Relaxed crystal structures

Hf4TaC5 (R-3m), relaxed in PBEsol:
{"group": "R-3m", "cell": {"a": 3.23, "c": 39.622}, "sites": [["Ta", "3a", 0, 0, 0], ["Hf", "6c", 0, 0, 0.3993], ["Hf", "6c", 0, 0, 0.2003], ["C", "6c", 0, 0, 0.3019], ["C", "6c", 0, 0, 0.0991], ["C", "3b", 0, 0, 0.5]]}

Hf7Al2C5 (R-3m), relaxed in r2SCAN:
{"group": "R-3m", "cell": {"a": 3.285, "c": 66.816}, "sites": [["Hf", "3a", 0, 0, 0], ["Hf", "6c", 0, 0, 0.3717], ["Hf", "6c", 0, 0, 0.4417], ["Hf", "6c", 0, 0, 0.1473], ["Al", "6c", 0, 0, 0.0733], ["C", "6c", 0, 0, 0.3126], ["C", "6c", 0, 0, 0.2076], ["C", "3b", 0, 0, 0.5]]}

Hf16C15 (R-3m), relaxed in r2SCAN:
{"group": "R-3m", "cell": {"a": 6.568, "c": 32.118}, "sites": [["Hf", "6c", 0, 0, 0.3746], ["Hf", "18h", 0.8287, 0.1713, 0.0434], ["Hf", "6c", 0, 0, 0.1247], ["Hf", "18h", 0.4993, 0.5007, 0.1257], ["C", "9e", 0.5, 0, 0], ["C", "6c", 0, 0, 0.2511], ["C", "18h", 0.1656, 0.8344, 0.0828], ["C", "3b", 0, 0, 0.5], ["C", "9d", 0.5, 0, 0.5]]}

Sc2Hf3C4N (R-3m), relaxed in r2SCAN:
{"group": "R-3m", "cell": {"a": 3.265, "c": 40.132}, "sites": [["Hf", "3a", 0, 0, 0], ["Hf", "6c", 0, 0, 0.4015], ["Sc", "6c", 0, 0, 0.1984], ["C", "6c", 0, 0, 0.3002], ["C", "6c", 0, 0, 0.0993], ["N", "3b", 0, 0, 0.5]]}

ScHf2TaC4 (R-3m), relaxed in r2SCAN:
{"group": "R-3m", "cell": {"a": 3.249, "c": 31.946}, "sites": [["Sc", "3a", 0, 0, 0], ["Ta", "3b", 0, 0, 0.5], ["Hf", "6c", 0, 0, 0.2506], ["C", "6c", 0, 0, 0.3776], ["C", "6c", 0, 0, 0.128]]}

Sc2Hf5Ta3C10 (R-3m), relaxed in r2SCAN:
{"group": "R-3m", "cell": {"a": 3.234, "c": 79.659}, "sites": [["Ta", "3a", 0, 0, 0], ["Sc", "6c", 0, 0, 0.3006], ["Ta", "6c", 0, 0, 0.399], ["Hf", "6c", 0, 0, 0.0991], ["Hf", "6c", 0, 0, 0.2004], ["Hf", "3b", 0, 0, 0.5], ["C", "6c", 0, 0, 0.3488], ["C", "6c", 0, 0, 0.0508], ["C", "6c", 0, 0, 0.2515], ["C", "6c", 0, 0, 0.4491], ["C", "6c", 0, 0, 0.1497]]}

Sc2Hf5Nb3C10 (R-3m), relaxed in r2SCAN:
{"group": "R-3m", "cell": {"a": 3.24, "c": 79.672}, "sites": [["Nb", "3a", 0, 0, 0], ["Sc", "6c", 0, 0, 0.3006], ["Nb", "6c", 0, 0, 0.399], ["Hf", "6c", 0, 0, 0.0991], ["Hf", "6c", 0, 0, 0.2004], ["Hf", "3b", 0, 0, 0.5], ["C", "6c", 0, 0, 0.3489], ["C", "6c", 0, 0, 0.0507], ["C", "6c", 0, 0, 0.2512], ["C", "6c", 0, 0, 0.4492], ["C", "6c", 0, 0, 0.1497]]}

Sc2Hf5Nb3C10 (C2/m), relaxed in r2SCAN:
{"group": "C2/m", "cell": {"a": 26.59, "b": 3.238, "c": 5.625, "beta": 94.19}, "sites": [["Nb", "2a", 0, 0, 0], ["Sc", "4i", 0.0999, 0, 0.6999], ["Nb", "4i", 0.1996, 0, 0.4], ["Hf", "4i", 0.2999, 0, 0.1013], ["Hf", "4i", 0.4002, 0, 0.8007], ["Hf", "2d", 0, 0.5, 0.5], ["C", "4i", 0.0492, 0, 0.3432], ["C", "4i", 0.1517, 0, 0.0576], ["C", "4i", 0.2504, 0, 0.744], ["C", "4i", 0.3471, 0, 0.4566], ["C", "4i", 0.4517, 0, 0.1443]]}

Sc2Hf5Nb3C10 (P21/m), relaxed in r2SCAN:
{"group": "P2_1/m", "cell": {"a": 26.551, "b": 3.238, "c": 5.628, "beta": 94.24}, "sites": [["Nb", "2e", 0.6485, 0.25, 0.2977], ["Sc", "2e", 0.7483, 0.25, -0.0027], ["Nb", "2e", 0.8482, 0.25, 0.6981], ["Hf", "2e", 0.9491, 0.25, 0.3997], ["Hf", "2e", 0.0506, 0.25, 0.1014], ["Hf", "2e", 0.1518, 0.25, 0.8031], ["Hf", "2e", 0.2517, 0.25, 0.5021], ["Hf", "2e", 0.352, 0.25, 0.202], ["Nb", "2e", 0.451, 0.25, 0.9], ["Sc", "2e", 0.5489, 0.25, 0.5981], ["C", "2e", 0.6971, 0.25, 0.6406], ["C", "2e", 0.7997, 0.25, 0.3556], ["C", "2e", 0.8984, 0.25, 0.0447], ["C", "2e", 0, 0.25, 0.7495], ["C", "2e", 0.1019, 0.25, 0.4488], ["C", "2e", 0.1992, 0.25, 0.1587], ["C", "2e", 0.3039, 0.25, 0.8468], ["C", "2e", 0.4004, 0.25, 0.5619], ["C", "2e", 0.5012, 0.25, 0.2359], ["C", "2e", 0.5984, 0.25, 0.9561]]}
